Relaxed crystal structures

LiCu3TiSe4 (P-43m), relaxed in PBE:
{"group": "P-43m", "cell": {"a": 5.754}, "sites": [["Ti", "1a", 0, 0, 0], ["Li", "1b", 0.5, 0.5, 0.5], ["Cu", "3d", 0.5, 0, 0], ["Se", "4e", 0.2427, 0.2427, 0.2427]]}
